Relaxed structures from a DFT study of EtSH adsorbed on bare anatase TiO2(101)

They can include metastable forms and reference structures, such as a clean host or a free molecule. Learned potentials proposed many of the starting structures, and made any amorphous part.

A slab (C2H6O96STi48), relaxed in r2SCAN+rVV10 with the first 36 atoms held:
153
Lattice="11.3252 0 0 0 10.2475 0 0 0 34" pbc="T T F"
O 3.773 1.525 5
O 7.548 1.525 5
O 11.323 1.525 5
O 1.885 6.649 5
O 5.661 6.649 5
O 9.436 6.649 5
O 1.886 3.627 5.66
O 5.661 3.627 5.66
O 9.436 3.627 5.66
O 3.773 8.751 5.66
O 7.548 8.751 5.66
O 11.323 8.751 5.66
Ti 3.774 3.12 5.878
Ti 7.549 3.12 5.878
Ti 11.324 3.12 5.878
Ti 1.886 8.243 5.878
Ti 5.661 8.243 5.878
Ti 9.436 8.243 5.878
Ti 3.773 0.345 6.408
Ti 7.548 0.345 6.408
Ti 11.323 0.345 6.408
O 3.773 5.083 6.402
O 7.548 5.083 6.402
O 11.323 5.083 6.402
Ti 1.885 5.469 6.408
Ti 5.66 5.469 6.408
Ti 9.435 5.469 6.408
O 1.886 10.207 6.402
O 5.661 10.207 6.402
O 9.436 10.207 6.402
O 3.773 2.171 7.378
O 7.549 2.171 7.378
O 11.324 2.171 7.378
O 1.886 7.295 7.378
O 5.661 7.295 7.378
O 9.436 7.295 7.378
O 3.774 10.166 8.45
O 7.549 10.165 8.449
O 1.885 5.036 8.458
O 5.66 5.039 8.451
O 9.437 5.039 8.452
O 11.323 10.166 8.451
Ti -0.001 1.671 9.321
Ti 3.772 1.673 9.319
Ti 7.549 1.671 9.32
Ti 1.885 6.781 9.32
Ti 5.661 6.793 9.322
Ti 9.436 6.793 9.322
O 1.886 2.07 9.373
O 5.661 2.071 9.37
O 9.436 2.071 9.371
O -0.001 7.191 9.371
O 3.772 7.191 9.371
O 7.549 7.192 9.369
O 3.773 3.564 9.949
O 7.548 3.565 9.948
O 1.885 8.688 9.937
O 5.661 8.688 9.938
O 9.436 8.688 9.939
O 11.324 3.564 9.95
Ti 1.885 3.947 10.013
Ti 5.661 3.952 9.991
Ti 9.436 3.952 9.993
Ti 0.001 9.073 9.987
Ti 3.77 9.071 9.984
Ti 7.549 9.074 9.986
O 0.002 0.61 10.845
O 3.77 0.611 10.844
O 7.548 0.608 10.842
O 1.885 5.729 10.849
O 5.663 5.733 10.844
O 9.435 5.733 10.845
O 3.771 8.653 11.949
O 1.886 3.519 11.985
O 5.656 3.529 11.963
O 9.441 3.529 11.964
O 0 8.653 11.953
O 7.549 8.652 11.955
Ti 0 0.192 12.807
Ti 3.771 0.197 12.799
Ti 7.549 0.19 12.807
Ti 1.884 5.29 12.819
Ti 5.662 5.312 12.816
Ti 9.436 5.311 12.816
O 1.886 0.576 12.875
O 5.66 0.578 12.858
O 9.437 0.576 12.859
O 3.772 5.694 12.855
O 7.549 5.695 12.862
O 11.324 5.693 12.861
O 7.549 2.071 13.423
O 1.885 7.192 13.429
O 5.662 7.192 13.427
O 9.436 7.192 13.43
O 3.773 2.063 13.462
O 11.323 2.064 13.455
Ti 5.662 2.47 13.484
Ti 9.435 2.47 13.488
Ti 0.002 7.589 13.472
Ti 3.768 7.583 13.462
Ti 7.549 7.594 13.478
Ti 1.884 2.459 13.55
O 3.778 9.341 14.336
O 7.547 9.346 14.345
O 11.318 9.342 14.342
O 1.887 4.233 14.369
O 5.658 4.229 14.356
O 9.437 4.226 14.358
O 5.702 1.986 15.427
O 9.413 1.979 15.432
O 3.776 7.096 15.414
O 7.548 7.094 15.43
O 11.322 7.096 15.422
O 1.872 1.987 15.485
Ti 3.771 8.949 16.334
Ti 1.888 3.786 16.411
Ti 5.655 3.809 16.399
Ti 9.44 3.807 16.401
O 3.774 4.202 16.399
O 7.545 4.196 16.407
O 11.324 4.195 16.41
Ti 7.551 8.918 16.39
Ti 11.322 8.936 16.366
O 1.883 9.336 16.366
O 5.667 9.313 16.374
O 9.431 9.312 16.375
Ti 5.675 1.024 16.914
Ti 9.425 1.026 16.928
Ti 7.548 6.148 16.93
Ti 0.006 6.159 16.927
Ti 3.766 6.166 16.922
Ti 1.873 1.006 17.048
O 3.795 0.537 17.08
O 11.3 0.526 17.131
O 7.549 0.509 17.174
O 1.888 5.661 17.158
O 5.656 5.653 17.161
O 9.438 5.652 17.157
O 5.64 2.619 17.807
O 9.436 2.625 17.808
O 1.904 2.661 17.849
O 0.017 7.768 17.793
O 3.753 7.782 17.784
O 7.544 7.75 17.807
H 2.558 9.105 19.218
H 4.924 9.69 19.307
H 3.714 1.695 19.453
S 1.996 0.032 19.576
C 3.526 0.878 20.148
C 4.716 10.193 20.256
H 5.6 0.512 20.553
H 4.547 9.41 20.996
H 3.276 1.308 21.118

A slab (C2H6O96STi48), relaxed in r2SCAN+rVV10 with the first 36 atoms held:
153
Lattice="11.3252 0 0 0 10.2475 0 0 0 34" pbc="T T F"
O 3.773 1.525 5
O 7.548 1.525 5
O 11.323 1.525 5
O 1.885 6.649 5
O 5.661 6.649 5
O 9.436 6.649 5
O 1.886 3.627 5.66
O 5.661 3.627 5.66
O 9.436 3.627 5.66
O 3.773 8.751 5.66
O 7.548 8.751 5.66
O 11.323 8.751 5.66
Ti 3.774 3.12 5.878
Ti 7.549 3.12 5.878
Ti 11.324 3.12 5.878
Ti 1.886 8.243 5.878
Ti 5.661 8.243 5.878
Ti 9.436 8.243 5.878
Ti 3.773 0.345 6.408
Ti 7.548 0.345 6.408
Ti 11.323 0.345 6.408
O 3.773 5.083 6.402
O 7.548 5.083 6.402
O 11.323 5.083 6.402
Ti 1.885 5.469 6.408
Ti 5.66 5.469 6.408
Ti 9.435 5.469 6.408
O 1.886 10.207 6.402
O 5.661 10.207 6.402
O 9.436 10.207 6.402
O 3.773 2.171 7.378
O 7.549 2.171 7.378
O 11.324 2.171 7.378
O 1.886 7.295 7.378
O 5.661 7.295 7.378
O 9.436 7.295 7.378
O 7.549 10.166 8.45
O 11.324 10.165 8.449
O 1.887 5.039 8.452
O 5.661 5.036 8.459
O 9.435 5.039 8.451
O 3.773 10.166 8.45
Ti 3.775 1.672 9.32
Ti 7.547 1.672 9.32
Ti 11.324 1.671 9.32
Ti 1.886 6.793 9.322
Ti 5.661 6.78 9.32
Ti 9.436 6.793 9.322
O 1.886 2.071 9.371
O 5.661 2.071 9.372
O 9.436 2.071 9.37
O 3.774 7.19 9.371
O 7.548 7.191 9.371
O 11.324 7.192 9.369
O 11.324 3.565 9.947
O 1.886 8.688 9.938
O 5.661 8.688 9.936
O 9.436 8.688 9.938
O 3.774 3.564 9.951
O 7.548 3.564 9.95
Ti 5.661 3.946 10.015
Ti 1.886 3.952 9.993
Ti 9.435 3.952 9.991
Ti 3.777 9.071 9.986
Ti 7.545 9.072 9.986
Ti 11.324 9.074 9.986
O -0.001 0.609 10.841
O 3.777 0.61 10.844
O 7.544 0.61 10.844
O 1.885 5.732 10.845
O 5.661 5.729 10.85
O 9.438 5.733 10.844
O 1.89 3.528 11.964
O 5.661 3.519 11.987
O 9.432 3.529 11.962
O 3.776 8.653 11.95
O 7.546 8.653 11.951
O 11.324 8.653 11.954
Ti -0.001 0.191 12.807
Ti 3.775 0.195 12.803
Ti 7.546 0.195 12.803
Ti 1.886 5.311 12.816
Ti 5.662 5.289 12.819
Ti 9.437 5.312 12.815
O 1.887 0.579 12.857
O 5.661 0.575 12.876
O 9.435 0.58 12.854
O 3.775 5.693 12.859
O 7.548 5.694 12.86
O 11.324 5.695 12.861
O 11.324 2.07 13.43
O 1.886 7.192 13.426
O 5.661 7.192 13.429
O 9.437 7.192 13.427
O 3.774 2.063 13.458
O 7.548 2.064 13.458
Ti 1.886 2.47 13.488
Ti 9.437 2.469 13.483
Ti -0.001 7.594 13.476
Ti 3.779 7.586 13.467
Ti 7.544 7.587 13.468
Ti 5.661 2.458 13.555
O 3.766 9.342 14.338
O 7.556 9.344 14.339
O 11.322 9.347 14.344
O 1.889 4.227 14.357
O 5.662 4.232 14.371
O 9.436 4.227 14.355
O 1.867 1.981 15.433
O 9.456 1.982 15.427
O 0 7.097 15.427
O 3.769 7.096 15.416
O 7.551 7.1 15.418
O 5.66 1.983 15.491
Ti 3.774 8.945 16.35
Ti 1.891 3.809 16.4
Ti 5.664 3.788 16.41
Ti 9.434 3.812 16.395
O 0 4.199 16.401
O 3.775 4.198 16.407
O 7.551 4.202 16.401
Ti 7.541 8.945 16.354
Ti 11.322 8.924 16.387
O 1.881 9.316 16.373
O 5.661 9.343 16.353
O 9.438 9.319 16.374
Ti 1.877 1.028 16.929
Ti 9.447 1.027 16.919
Ti 0 6.152 16.928
Ti 3.781 6.162 16.922
Ti 7.543 6.163 16.922
O 3.751 0.525 17.131
O 7.569 0.527 17.141
Ti 5.661 1.014 17.065
O 11.322 0.514 17.169
O 1.89 5.656 17.157
O 5.663 5.663 17.155
O 9.434 5.655 17.157
O 1.887 2.628 17.808
O 9.434 2.627 17.803
O 3.803 7.775 17.786
O 7.525 7.775 17.789
O 11.32 7.754 17.803
O 5.678 2.668 17.853
H 5.375 8.942 19.204
H 7.831 9.643 19.51
H 7.694 1.931 19.644
S 5.509 10.234 19.566
C 7.204 10.151 20.242
C 7.684 1.312 20.542
H 8.699 1.276 20.941
H 7.159 9.542 21.145
H 7.046 1.797 21.283

A slab (C2H6O96STi48), relaxed in r2SCAN+rVV10 with the first 36 atoms held:
153
Lattice="11.3252 0 0 0 10.2475 0 0 0 34" pbc="T T F"
O 3.773 1.525 5
O 7.548 1.525 5
O 11.323 1.525 5
O 1.885 6.649 5
O 5.661 6.649 5
O 9.436 6.649 5
O 1.886 3.627 5.66
O 5.661 3.627 5.66
O 9.436 3.627 5.66
O 3.773 8.751 5.66
O 7.548 8.751 5.66
O 11.323 8.751 5.66
Ti 3.774 3.12 5.878
Ti 7.549 3.12 5.878
Ti 11.324 3.12 5.878
Ti 1.886 8.243 5.878
Ti 5.661 8.243 5.878
Ti 9.436 8.243 5.878
Ti 3.773 0.345 6.408
Ti 7.548 0.345 6.408
Ti 11.323 0.345 6.408
O 3.773 5.083 6.402
O 7.548 5.083 6.402
O 11.323 5.083 6.402
Ti 1.885 5.469 6.408
Ti 5.66 5.469 6.408
Ti 9.435 5.469 6.408
O 1.886 10.207 6.402
O 5.661 10.207 6.402
O 9.436 10.207 6.402
O 3.773 2.171 7.378
O 7.549 2.171 7.378
O 11.324 2.171 7.378
O 1.886 7.295 7.378
O 5.661 7.295 7.378
O 9.436 7.295 7.378
O 3.774 10.166 8.45
O 7.548 10.165 8.449
O 1.885 5.036 8.458
O 5.66 5.039 8.451
O 9.437 5.039 8.452
O 11.323 10.166 8.45
Ti -0.001 1.672 9.32
Ti 3.772 1.672 9.32
Ti 7.549 1.671 9.32
Ti 1.886 6.781 9.32
Ti 5.661 6.793 9.322
Ti 9.436 6.793 9.322
O 1.886 2.07 9.373
O 5.661 2.071 9.37
O 9.436 2.071 9.37
O -0.001 7.19 9.371
O 3.773 7.191 9.371
O 7.549 7.192 9.369
O 7.548 3.565 9.947
O 1.886 8.688 9.936
O 5.66 8.688 9.938
O 9.436 8.688 9.938
O 3.773 3.564 9.95
O 11.324 3.564 9.95
Ti 1.886 3.946 10.015
Ti 5.66 3.952 9.991
Ti 9.436 3.952 9.993
Ti 0.002 9.072 9.986
Ti 3.77 9.072 9.986
Ti 7.549 9.074 9.986
O 0.002 0.61 10.844
O 3.769 0.61 10.844
O 7.549 0.609 10.841
O 1.886 5.729 10.85
O 5.662 5.733 10.844
O 9.435 5.732 10.844
O 1.885 3.519 11.987
O 5.657 3.529 11.962
O 9.44 3.528 11.964
O 0.001 8.653 11.95
O 3.771 8.653 11.951
O 7.549 8.653 11.954
Ti 0 0.195 12.803
Ti 3.771 0.195 12.803
Ti 7.549 0.19 12.807
Ti 1.886 5.289 12.819
Ti 5.661 5.312 12.815
Ti 9.436 5.311 12.816
O 1.886 0.575 12.876
O 5.66 0.579 12.855
O 9.437 0.578 12.857
O -0.001 5.693 12.859
O 3.773 5.694 12.86
O 7.549 5.695 12.861
O 7.549 2.071 13.43
O 1.886 7.192 13.429
O 5.662 7.192 13.427
O 9.436 7.192 13.426
O 3.773 2.064 13.457
O 11.324 2.063 13.458
Ti 5.661 2.47 13.483
Ti 9.436 2.47 13.488
Ti 0.003 7.586 13.467
Ti 3.769 7.588 13.468
Ti 7.549 7.594 13.476
Ti 1.886 2.458 13.554
O 3.781 9.344 14.339
O 7.547 9.347 14.344
O 11.317 9.342 14.338
O 1.887 4.232 14.37
O 5.66 4.227 14.355
O 9.439 4.227 14.357
O 5.681 1.982 15.427
O 9.416 1.981 15.433
O 3.776 7.099 15.418
O 7.549 7.097 15.427
O 11.319 7.096 15.416
O 1.885 1.983 15.491
Ti 11.323 8.944 16.35
Ti 1.888 3.787 16.409
Ti 5.659 3.811 16.396
Ti 9.442 3.808 16.4
O 0 4.198 16.407
O 3.776 4.202 16.402
O 7.549 4.199 16.401
Ti 3.766 8.945 16.354
Ti 7.547 8.923 16.387
O 1.885 9.342 16.354
O 5.663 9.318 16.374
O 9.431 9.315 16.373
Ti 5.672 1.026 16.918
Ti 9.427 1.028 16.928
Ti 0.006 6.162 16.922
Ti 3.768 6.163 16.922
Ti 7.55 6.151 16.928
O 3.794 0.527 17.141
O 11.301 0.524 17.13
Ti 1.886 1.013 17.065
O 7.548 0.513 17.169
O 1.888 5.662 17.155
O 5.659 5.655 17.158
O 9.44 5.655 17.156
O 5.658 2.626 17.803
O 9.437 2.627 17.807
O 0.027 7.774 17.787
O 3.75 7.775 17.79
O 7.545 7.754 17.803
O 1.902 2.668 17.852
H 1.617 8.942 19.208
H 4.062 9.674 19.527
S 1.733 10.236 19.568
H 3.914 1.953 19.652
C 3.425 10.175 20.255
C 3.889 1.341 20.554
H 4.896 1.317 20.975
H 3.382 9.566 21.157
H 3.231 1.827 21.277

A slab (C2H6O96STi48), relaxed in r2SCAN+rVV10 with the first 36 atoms held:
153
Lattice="11.3252 0 0 0 10.2475 0 0 0 34" pbc="T T F"
O 3.773 1.525 5
O 7.548 1.525 5
O 11.323 1.525 5
O 1.885 6.649 5
O 5.661 6.649 5
O 9.436 6.649 5
O 1.886 3.627 5.66
O 5.661 3.627 5.66
O 9.436 3.627 5.66
O 3.773 8.751 5.66
O 7.548 8.751 5.66
O 11.323 8.751 5.66
Ti 3.774 3.12 5.878
Ti 7.549 3.12 5.878
Ti 11.324 3.12 5.878
Ti 1.886 8.243 5.878
Ti 5.661 8.243 5.878
Ti 9.436 8.243 5.878
Ti 3.773 0.345 6.408
Ti 7.548 0.345 6.408
Ti 11.323 0.345 6.408
O 3.773 5.083 6.402
O 7.548 5.083 6.402
O 11.323 5.083 6.402
Ti 1.885 5.469 6.408
Ti 5.66 5.469 6.408
Ti 9.435 5.469 6.408
O 1.886 10.207 6.402
O 5.661 10.207 6.402
O 9.436 10.207 6.402
O 3.773 2.171 7.378
O 7.549 2.171 7.378
O 11.324 2.171 7.378
O 1.886 7.295 7.378
O 5.661 7.295 7.378
O 9.436 7.295 7.378
O 3.774 10.166 8.45
O 7.549 10.165 8.449
O 1.886 5.036 8.458
O 5.66 5.039 8.451
O 9.437 5.039 8.452
O 11.323 10.166 8.45
Ti 0 1.671 9.32
Ti 3.772 1.672 9.32
Ti 7.549 1.671 9.32
Ti 1.886 6.78 9.32
Ti 5.661 6.793 9.322
Ti 9.436 6.792 9.322
O 1.886 2.07 9.373
O 5.661 2.071 9.37
O 9.437 2.071 9.371
O -0.001 7.19 9.371
O 3.773 7.19 9.371
O 7.549 7.192 9.369
O 3.773 3.564 9.95
O 7.549 3.564 9.947
O 1.886 8.688 9.936
O 5.661 8.688 9.938
O 9.437 8.688 9.939
O -0.001 3.564 9.95
Ti 1.886 3.946 10.014
Ti 5.661 3.952 9.991
Ti 9.436 3.951 9.993
Ti 0.002 9.071 9.986
Ti 3.77 9.071 9.985
Ti 7.549 9.074 9.986
O 0.002 0.61 10.844
O 3.77 0.61 10.844
O 7.549 0.608 10.841
O 1.886 5.729 10.849
O 5.663 5.732 10.844
O 9.435 5.732 10.845
O 3.771 8.652 11.95
O 1.886 3.518 11.986
O 5.657 3.528 11.962
O 9.44 3.527 11.964
O 0.001 8.652 11.951
O 7.549 8.652 11.955
Ti 0 0.193 12.804
Ti 3.772 0.195 12.802
Ti 7.549 0.189 12.807
Ti 1.886 5.289 12.819
Ti 5.662 5.311 12.816
Ti 9.436 5.309 12.816
O 1.886 0.574 12.876
O 5.661 0.578 12.856
O 9.437 0.577 12.858
O -0.001 5.692 12.859
O 3.773 5.692 12.858
O 7.549 5.694 12.862
O 7.549 2.07 13.428
O 1.886 7.191 13.429
O 5.662 7.191 13.427
O 9.436 7.191 13.427
O 3.774 2.063 13.459
O 11.324 2.063 13.455
Ti 5.662 2.47 13.484
Ti 9.436 2.469 13.488
Ti 0.003 7.586 13.468
Ti 3.769 7.585 13.465
Ti 7.549 7.593 13.477
Ti 1.886 2.458 13.552
O 3.782 9.341 14.337
O 7.547 9.346 14.345
O 11.316 9.341 14.339
O 1.887 4.231 14.369
O 5.661 4.227 14.356
O 9.438 4.225 14.358
O 5.689 1.983 15.428
O 9.418 1.978 15.433
O 3.777 7.096 15.416
O 7.549 7.094 15.428
O 11.32 7.094 15.418
O 1.879 1.984 15.488
Ti 3.767 8.943 16.346
Ti 1.89 3.785 16.411
Ti 5.658 3.807 16.399
Ti 9.442 3.806 16.401
O 0 4.195 16.409
O 3.776 4.2 16.399
O 7.549 4.195 16.405
Ti -0.001 8.94 16.354
Ti 7.548 8.92 16.388
O 1.885 9.338 16.352
O 5.665 9.314 16.376
O 9.432 9.312 16.374
Ti 5.673 1.024 16.917
Ti 9.428 1.025 16.928
Ti 7.55 6.148 16.928
Ti 0.007 6.159 16.923
Ti 3.768 6.162 16.921
O 3.794 0.528 17.116
O 11.303 0.521 17.135
Ti 1.886 1.01 17.056
O 7.549 0.511 17.169
O 1.889 5.66 17.156
O 5.659 5.652 17.16
O 9.44 5.653 17.157
O 5.65 2.62 17.807
O 9.438 2.624 17.808
O 0.028 7.77 17.79
O 3.75 7.775 17.787
O 7.546 7.75 17.805
O 1.906 2.662 17.851
H 1.677 8.947 19.237
H 4.103 9.63 19.443
S 1.8 0.002 19.564
H 3.849 0.986 20.153
C 3.52 10.192 20.172
H 3.284 8.549 21.555
C 3.624 9.586 21.558
H 4.665 9.599 21.886
H 3.027 10.14 22.282

A slab (C2H6O96STi48), relaxed in r2SCAN+rVV10 with the first 36 atoms held:
153
Lattice="11.3252 0 0 0 10.2475 0 0 0 34" pbc="T T F"
O 3.773 1.525 5
O 7.548 1.525 5
O 11.323 1.525 5
O 1.885 6.649 5
O 5.661 6.649 5
O 9.436 6.649 5
O 1.886 3.627 5.66
O 5.661 3.627 5.66
O 9.436 3.627 5.66
O 3.773 8.751 5.66
O 7.548 8.751 5.66
O 11.323 8.751 5.66
Ti 3.774 3.12 5.878
Ti 7.549 3.12 5.878
Ti 11.324 3.12 5.878
Ti 1.886 8.243 5.878
Ti 5.661 8.243 5.878
Ti 9.436 8.243 5.878
Ti 3.773 0.345 6.408
Ti 7.548 0.345 6.408
Ti 11.323 0.345 6.408
O 3.773 5.083 6.402
O 7.548 5.083 6.402
O 11.323 5.083 6.402
Ti 1.885 5.469 6.408
Ti 5.66 5.469 6.408
Ti 9.435 5.469 6.408
O 1.886 10.207 6.402
O 5.661 10.207 6.402
O 9.436 10.207 6.402
O 3.773 2.171 7.378
O 7.549 2.171 7.378
O 11.324 2.171 7.378
O 1.886 7.295 7.378
O 5.661 7.295 7.378
O 9.436 7.295 7.378
O 1.886 5.038 8.453
O 5.66 5.039 8.451
O 9.436 5.039 8.451
O 3.773 10.164 8.45
O 7.548 10.164 8.45
O 11.323 10.164 8.45
Ti 3.773 1.669 9.32
Ti 7.548 1.669 9.321
Ti 11.324 1.669 9.321
Ti 1.885 6.789 9.322
Ti 5.661 6.792 9.322
Ti 9.436 6.792 9.322
O 1.886 2.069 9.371
O 5.661 2.069 9.37
O 9.436 2.069 9.37
O 3.773 7.191 9.371
O 7.548 7.192 9.37
O 11.323 7.191 9.371
O 3.773 3.564 9.945
O 7.548 3.564 9.944
O 11.324 3.564 9.945
O 1.885 8.687 9.94
O 5.661 8.688 9.941
O 9.436 8.688 9.941
Ti 1.886 3.949 9.995
Ti 5.661 3.95 9.991
Ti 9.436 3.95 9.991
Ti 3.773 9.072 9.989
Ti 7.548 9.073 9.989
Ti 11.324 9.073 9.988
O 0 0.608 10.844
O 3.772 0.608 10.844
O 7.548 0.608 10.843
O 1.885 5.729 10.846
O 5.661 5.731 10.844
O 9.435 5.731 10.844
O 1.885 3.521 11.968
O 5.659 3.525 11.961
O 9.438 3.525 11.961
O -0.001 8.65 11.956
O 3.772 8.649 11.955
O 7.547 8.65 11.957
Ti 3.772 0.187 12.807
Ti 7.548 0.185 12.811
Ti 11.324 0.187 12.809
Ti 1.885 5.302 12.815
Ti 5.661 5.307 12.814
Ti 9.434 5.307 12.814
O 1.886 0.572 12.864
O 5.66 0.573 12.859
O 9.436 0.573 12.858
O 3.772 5.692 12.859
O 7.548 5.693 12.86
O 11.323 5.692 12.86
O 3.773 2.063 13.443
O 7.548 2.066 13.435
O 11.324 2.063 13.446
O 1.885 7.188 13.432
O 5.661 7.189 13.432
O 9.435 7.189 13.43
Ti 1.886 2.464 13.501
Ti 5.661 2.466 13.486
Ti 9.435 2.466 13.486
Ti 3.772 7.586 13.478
Ti 7.548 7.59 13.482
Ti 11.323 7.587 13.477
O 3.775 9.341 14.344
O 7.55 9.344 14.348
O 11.321 9.342 14.345
O 1.885 4.22 14.357
O 5.66 4.221 14.353
O 9.435 4.221 14.353
O 5.667 1.972 15.431
O 9.428 1.971 15.432
O 3.772 7.088 15.424
O 7.549 7.092 15.429
O 11.318 7.092 15.423
O 1.888 1.967 15.453
Ti 1.885 3.799 16.403
Ti 5.658 3.801 16.398
Ti 9.435 3.8 16.397
O 3.772 4.192 16.393
O 7.547 4.19 16.394
O 11.323 4.192 16.391
Ti 3.773 8.931 16.371
Ti 7.548 8.922 16.392
Ti 11.323 8.929 16.376
O 1.885 9.322 16.374
O 5.662 9.315 16.378
O 9.435 9.312 16.384
Ti 5.665 1.023 16.93
Ti 9.434 1.023 16.932
Ti 7.547 6.148 16.932
Ti 11.321 6.149 16.925
Ti 3.772 6.152 16.932
Ti 1.887 1.023 16.966
O 3.78 0.518 17.149
O 11.318 0.52 17.143
O 7.548 0.515 17.159
O 1.884 5.648 17.159
O 5.659 5.645 17.152
O 9.436 5.645 17.153
O 1.884 2.637 17.819
O 5.657 2.623 17.804
O 9.438 2.624 17.805
O 7.544 7.75 17.802
O 0.016 7.755 17.795
O 3.768 7.762 17.789
H 1.62 9.721 18.986
H 1.808 7.333 19.634
H 2.482 0.87 19.732
H 3.857 9.034 19.911
C 2.002 10.151 19.919
C 2.982 9.175 20.546
H 1.133 0.072 20.557
S 2.242 7.548 20.888
H 3.323 9.537 21.517
